Relaxed structures: I4/mmm In(101) on I-42d AgAlS2(101)

11 cells of In(101) on 3 of AgAlS2(101), with [10-1] along [010]; the film is strained by −1.0% and −3.0% in the plane and +3.4% along its normal. The learned potential PET-MAD placed the film on the substrate, for up to three pairs of terminations. DFT then relaxed up to 6 Å on each side of the interface, with the rest of the substrate held and the rest of the film rigid, and the same atoms of each slab alone.

The strained slab of I4/mmm In(101) alone (In55), relaxed in r2SCAN+rVV10:
55
Lattice="5.7075 0 0 -2.8537 17.6342 0 0 0 24" pbc="T T F"
In 0.263 1.563 6.349
In 3.117 3.169 6.347
In 0.263 4.77 6.348
In 0.262 7.977 6.35
In 3.118 9.582 6.35
In 0.267 11.183 6.349
In 3.122 12.787 6.347
In 0.267 14.39 6.346
In 0.263 17.597 6.348
In 3.116 6.376 6.35
In 3.118 15.992 6.35
In 4.098 1.568 9.177
In 1.245 3.17 9.177
In 4.098 4.774 9.176
In 1.242 6.376 9.177
In 4.094 7.98 9.178
In 1.241 9.584 9.177
In -1.613 11.186 9.177
In 1.24 12.791 9.176
In -1.614 14.391 9.177
In 1.24 15.996 9.176
In -1.611 17.598 9.178
In 2.193 1.546 11.989
In 5.047 3.149 11.989
In 2.193 4.752 11.989
In -0.66 6.355 11.989
In 2.193 7.959 11.989
In -0.66 9.562 11.989
In 2.193 11.165 11.989
In -0.66 12.768 11.989
In 2.193 14.371 11.989
In -0.66 15.974 11.989
In 2.193 17.577 11.989
In 0.317 1.538 14.733
In 3.171 3.141 14.733
In 0.317 4.744 14.733
In 3.171 6.347 14.733
In 0.317 7.95 14.733
In 3.171 9.553 14.733
In 0.317 11.157 14.733
In 3.171 12.76 14.733
In 0.317 14.363 14.733
In -2.536 15.966 14.733
In 0.317 17.569 14.733
In 4.152 1.54 17.497
In 1.298 3.143 17.497
In 4.152 4.747 17.497
In 1.298 6.35 17.497
In 4.152 7.953 17.497
In 1.298 9.556 17.497
In -1.556 11.159 17.497
In 1.298 12.762 17.497
In -1.556 14.365 17.497
In 1.298 15.968 17.497
In -1.556 17.572 17.497

The interface (Ag24Al24In55S48), relaxed in r2SCAN+rVV10:
151
Lattice="5.7075 0 0 -2.8537 17.6342 0 0 0 46.08" pbc="T T F"
S 2.004 2.576 6.919
S -0.85 8.454 6.919
S 2.004 14.332 6.919
Ag 0.199 1.154 7.396
Ag 3.052 7.032 7.396
Ag 0.199 12.91 7.396
Ag 0.299 3.887 8.177
Ag 3.152 9.765 8.177
Ag 0.299 15.643 8.177
S 4.156 0.287 8.725
S 1.302 6.165 8.725
S -1.552 12.043 8.725
Al 2.778 2.108 8.937
Al -0.076 7.986 8.937
Al 2.778 13.864 8.937
S 4.008 3.885 9.664
S 1.154 9.763 9.664
S -1.7 15.641 9.664
Al 2.858 5.718 10.315
Al 0.005 11.596 10.315
Al 2.858 17.474 10.315
S 1.434 1.535 10.701
S 4.288 7.413 10.701
S 1.434 13.291 10.701
Ag -0.021 3.453 11.538
Ag 2.833 9.331 11.538
Ag -0.021 15.209 11.538
S 1.679 5.259 12.173
S -1.175 11.137 12.173
S 1.679 17.015 12.173
Ag 2.854 1.197 12.797
Ag 0 7.075 12.797
Ag 2.854 12.953 12.797
S 4.281 3.135 13.64
S 1.427 9.013 13.64
S -1.427 14.891 13.64
Al 2.854 4.829 14.044
Al 0 10.707 14.044
Al 2.854 16.585 14.044
S 1.175 0.767 14.668
S 4.029 6.645 14.668
S 1.175 12.523 14.668
Al 0 2.583 15.292
Al 2.854 8.461 15.292
Al 0 14.339 15.292
S 1.427 4.276 15.695
S -1.427 10.154 15.695
S 1.427 16.032 15.695
Ag 2.854 0.336 16.539
Ag 0 6.214 16.539
Ag 2.854 12.092 16.539
S 4.532 2.152 17.163
S 1.678 8.03 17.163
S -1.175 13.908 17.163
Ag 2.854 3.968 17.787
Ag 0 9.846 17.787
Ag 2.854 15.724 17.787
S 1.427 0.028 18.63
S 4.281 5.906 18.63
S 1.427 11.784 18.63
Al 0 1.722 19.034
Al 2.854 7.6 19.034
Al 0 13.478 19.034
S 1.175 3.538 19.658
S 4.029 9.416 19.658
S 1.175 15.294 19.658
Al 0 5.353 20.281
Al 2.854 11.231 20.281
Al 0 17.11 20.281
S 4.295 1.153 20.7
S 1.418 7.057 20.687
S -1.431 12.926 20.695
Ag 2.891 3.119 21.517
Ag 2.887 14.91 21.527
Ag -0.054 8.969 21.578
S 4.539 4.955 22.136
S 1.684 10.758 22.152
S -1.183 16.736 22.158
Ag 2.727 6.636 22.813
Ag -0.072 12.505 22.806
Ag 5.503 0.738 22.924
S 1.357 2.699 23.509
S 1.355 14.493 23.528
S 4.242 8.542 23.657
Al 0.043 4.468 23.97
Al 2.854 10.282 24.013
Al -0.028 16.22 24.023
S -1.669 12.069 24.721
S 1.247 6.186 24.804
S 3.958 0.355 24.876
Al 2.76 2.268 25.214
Al 2.72 13.884 25.216
Al -0.029 7.995 25.322
S 4.139 4.044 25.458
S 1.311 9.821 25.614
S -1.567 15.619 25.551
In -1.077 11.214 27.431
In 1.46 13.047 27.508
In 1.562 2.453 27.714
In 2.015 5.822 27.823
In 4.383 1.151 27.931
In -0.73 7.449 27.946
In 2.418 9.001 27.948
In -1.504 17.076 27.851
In 4.848 4.338 28.05
In -1.379 14.121 28.565
In 1.353 15.848 28.553
In 1.499 11.253 29.953
In 1.506 1.804 30.669
In 4.478 6.59 30.818
In -1.151 9.682 30.789
In 4.352 3.326 30.972
In 1.579 4.968 31.008
In 1.614 8.215 31.008
In 4.291 0.133 31.072
In 1.368 14.192 31.079
In -1.435 16.219 31.071
In -1.526 12.675 31.179
In 0.335 0.121 33.775
In 3.189 1.724 33.775
In 0.335 3.327 33.775
In 3.189 4.931 33.775
In 0.335 6.534 33.775
In 3.189 8.137 33.775
In 0.335 9.74 33.775
In 3.189 11.343 33.775
In 0.335 12.946 33.775
In 3.189 14.549 33.775
In 0.335 16.152 33.775
In 2.211 0.113 36.519
In 5.065 1.716 36.519
In 2.211 3.319 36.519
In -0.642 4.922 36.519
In 2.211 6.526 36.519
In -0.642 8.129 36.519
In 2.211 9.732 36.519
In -0.642 11.335 36.519
In 2.211 12.938 36.519
In -0.642 14.541 36.519
In 2.211 16.144 36.519
In 4.085 0.115 39.283
In 1.231 1.719 39.283
In 4.085 3.322 39.283
In 1.231 4.925 39.283
In 4.085 6.528 39.283
In 1.231 8.131 39.283
In 4.085 9.734 39.283
In 1.231 11.337 39.283
In -1.623 12.94 39.283
In 1.231 14.543 39.283
In -1.623 16.147 39.283
